Relaxed structures from a DFT study of Hf(OtBu)4 adsorbed on TiN(111), with a full layer of O in the places of the next N, and H on one O in three

They can include metastable forms and reference structures, such as a clean host or a free molecule. Learned potentials proposed many of the starting structures, and made any amorphous part.

A slab (C16H43HfN63O46Ti84), relaxed in vdW-DF2 with the first 84 atoms held:
253
Lattice="14.0279 0 0 -7.014 12.1485 0 0 0 34.8432" pbc="T T F"
O 4.676 0 5.124
O 1.669 0.579 5.124
O 12.692 1.157 5.124
O 9.686 1.736 5.124
O 6.68 2.314 5.124
O 3.674 2.892 5.124
O 0.668 3.471 5.124
O -2.338 4.049 5.124
O 8.684 4.628 5.124
O 5.678 5.206 5.124
O 2.672 5.785 5.124
O -0.334 6.364 5.124
O -3.34 6.942 5.124
O 7.682 7.52 5.124
O 4.676 8.099 5.124
O 1.67 8.677 5.124
O -1.336 9.256 5.124
O -4.342 9.835 5.124
O 6.68 10.413 5.124
O 3.674 10.992 5.124
O 0.668 11.57 5.124
Ti 9.352 0 6.098
Ti 6.346 0.579 6.098
Ti 3.34 1.157 6.098
Ti 0.334 1.736 6.098
Ti 11.356 2.314 6.098
Ti 8.35 2.892 6.098
Ti 5.344 3.471 6.098
Ti 2.338 4.049 6.098
Ti -0.668 4.628 6.098
Ti 10.354 5.206 6.098
Ti 7.348 5.785 6.098
Ti 4.342 6.364 6.098
Ti 1.336 6.942 6.098
Ti -1.67 7.52 6.098
Ti -4.676 8.099 6.098
Ti 6.346 8.677 6.098
Ti 3.34 9.256 6.098
Ti 0.334 9.835 6.098
Ti -2.672 10.413 6.098
Ti -5.678 10.992 6.098
Ti 5.344 11.57 6.098
N 0 0 7.348
N 11.022 0.579 7.348
N 8.016 1.157 7.348
N 5.01 1.736 7.348
N 2.005 2.314 7.348
N -1.002 2.892 7.348
N 10.02 3.471 7.348
N 7.014 4.049 7.348
N 4.008 4.628 7.348
N 1.002 5.206 7.348
N -2.004 5.785 7.348
N 9.018 6.364 7.348
N 6.013 6.942 7.348
N 3.006 7.52 7.348
N 0 8.099 7.348
N -3.006 8.677 7.348
N 8.016 9.256 7.348
N 5.01 9.835 7.348
N 2.005 10.413 7.348
N -1.002 10.992 7.348
N -4.008 11.57 7.348
Ti 4.676 0 8.597
Ti 1.669 0.579 8.597
Ti 12.692 1.157 8.597
Ti 9.686 1.736 8.597
Ti 6.68 2.314 8.597
Ti 3.674 2.892 8.597
Ti 0.668 3.471 8.597
Ti -2.338 4.049 8.597
Ti 8.684 4.628 8.597
Ti 5.678 5.206 8.597
Ti 2.672 5.785 8.597
Ti -0.334 6.364 8.597
Ti -3.34 6.942 8.597
Ti 7.682 7.52 8.597
Ti 4.676 8.099 8.597
Ti 1.67 8.677 8.597
Ti -1.336 9.256 8.597
Ti -4.342 9.835 8.597
Ti 6.68 10.413 8.597
Ti 3.674 10.992 8.597
Ti 0.668 11.57 8.597
N 9.354 0.001 9.847
N 3.34 1.151 9.85
N 8.353 2.889 9.846
N 5.344 3.466 9.849
N 10.349 5.211 9.848
N 1.335 6.945 9.849
N -1.664 7.52 9.845
N -4.672 8.1 9.85
N 6.353 0.576 9.851
N 0.333 1.736 9.851
N 11.363 2.312 9.853
N 2.346 4.05 9.852
N -0.665 4.622 9.85
N 7.351 5.783 9.85
N 4.34 6.36 9.854
N 6.349 8.678 9.85
N 3.346 9.259 9.857
N 0.337 9.833 9.85
N -2.673 10.418 9.854
N -5.671 10.993 9.853
N 5.346 11.562 9.852
Ti 11.031 0.566 11.098
Ti 8.024 1.153 11.122
Ti 5.007 1.716 11.104
Ti 2.007 2.314 11.101
Ti -0.996 2.892 11.13
Ti 10.025 3.477 11.089
Ti 7.02 4.054 11.09
Ti 4.029 4.614 11.117
Ti 1.016 5.204 11.091
Ti -2.01 5.778 11.083
Ti 9.016 6.375 11.11
Ti 6.012 6.94 11.101
Ti 3.01 7.511 11.1
Ti 0.003 8.108 11.134
Ti -2.997 8.676 11.099
Ti 8.016 9.256 11.097
Ti 5.025 9.822 11.125
Ti 2.006 10.422 11.105
Ti -1.001 10.991 11.085
Ti -3.996 11.568 11.14
Ti -7.008 12.145 11.1
N 6.689 2.31 12.341
N -0.323 6.366 12.348
N 1.688 0.567 12.372
N 12.7 1.166 12.368
N 9.683 1.727 12.352
N 3.677 2.904 12.364
N 0.662 3.464 12.365
N -2.328 4.039 12.357
N 8.689 4.628 12.358
N 5.665 5.203 12.364
N 2.672 5.786 12.372
N -3.343 6.939 12.357
N 7.699 7.51 12.367
N 4.68 8.113 12.371
N 1.67 8.665 12.354
N -1.326 9.26 12.351
N -4.328 9.845 12.369
N 6.671 10.409 12.372
N 3.674 10.993 12.372
N 0.67 11.561 12.364
N -2.329 12.139 12.376
Ti 6.342 0.594 13.553
Ti 3.376 1.254 13.585
Ti 0.413 1.671 13.584
Ti 11.268 2.286 13.575
Ti 8.364 2.906 13.609
Ti 5.411 3.405 13.568
Ti 2.249 4.03 13.576
Ti -0.651 4.715 13.563
Ti 10.425 5.146 13.562
Ti 7.264 5.742 13.567
Ti 4.355 6.461 13.579
Ti -1.697 7.506 13.573
Ti -4.633 8.191 13.586
Ti 6.425 8.609 13.581
Ti 3.251 9.248 13.576
Ti 0.369 9.826 13.576
Ti -2.61 10.359 13.558
Ti -5.772 10.962 13.588
Ti 5.354 11.66 13.579
Ti 2.353 12.138 13.635
Ti 1.344 6.94 13.661
O 0.003 -0.001 14.617
O 11.019 0.575 14.611
O 8.02 1.168 14.622
O 5.021 1.728 14.606
O 2.015 2.314 14.612
O 10.021 3.478 14.601
O 7.029 4.038 14.6
O 1.004 5.211 14.611
O -2 5.784 14.593
O 6.018 6.932 14.607
O 3.001 7.519 14.609
O -0.012 8.086 14.627
O -2.987 8.67 14.602
O 8.034 9.25 14.616
O 2.002 10.425 14.629
O -0.998 2.892 14.721
O 4.015 4.627 14.722
O 9.019 6.359 14.716
O 5.016 9.829 14.727
O -3.99 11.566 14.719
O -0.937 10.977 14.907
H -1.002 2.889 15.691
H 4.006 4.627 15.691
H 8.997 6.354 15.686
H 5.019 9.827 15.697
H -3.952 11.552 15.688
H 7.408 1.176 16.099
H -0.654 8.342 16.105
H -2.862 6.64 16.587
H 8.571 3.164 16.706
H 6.139 3.597 16.691
H -0.45 6.085 16.669
H 2.446 8.878 16.774
H 3.08 11.454 16.823
O 6.936 0.96 16.971
O -1.034 8.726 16.958
Hf -0.731 10.958 16.977
H 2.651 0.88 17.068
H -4.835 10.364 17.179
C -2.861 7.163 17.541
H -3.523 8.024 17.472
H 5.012 2.643 17.673
C 8.487 2.744 17.708
C 5.986 3.13 17.662
C -0.443 6.438 17.7
H 9.286 2.015 17.844
C 7.105 2.114 17.947
C -1.429 7.6 17.902
C 2.596 8.89 17.853
O -2.432 11.321 17.88
C 3.187 11.347 17.903
H 0.574 6.725 17.965
C 2.795 0.82 18.149
H 3.645 8.653 18.061
O 0.868 10.601 18.056
H 4.225 11.08 18.128
H -0.745 5.607 18.344
H -3.236 6.484 18.315
H 1.984 8.104 18.298
C -4.697 10.48 18.257
H 9.999 0.164 18.369
H 3.482 1.613 18.443
H 8.633 3.555 18.428
H 5.999 3.909 18.431
C 2.231 10.265 18.447
H 1.829 1.013 18.624
C -3.682 11.593 18.598
H -4.368 9.522 18.661
H -5.67 10.718 18.694
C -1.346 8.172 19.322
C 6.995 1.52 19.355
H -2.036 9.006 19.448
H 7.783 0.791 19.538
H 6.032 1.029 19.496
H -0.337 8.52 19.545
H -1.615 7.394 20.04
C 2.28 10.223 19.99
H 7.08 2.322 20.093
C -3.398 11.604 20.115
H 3.287 9.971 20.332
H 4.309 0.255 20.377
H 1.589 9.47 20.377
H -2.97 10.654 20.44
H 2.005 11.192 20.412
H -4.327 11.766 20.667
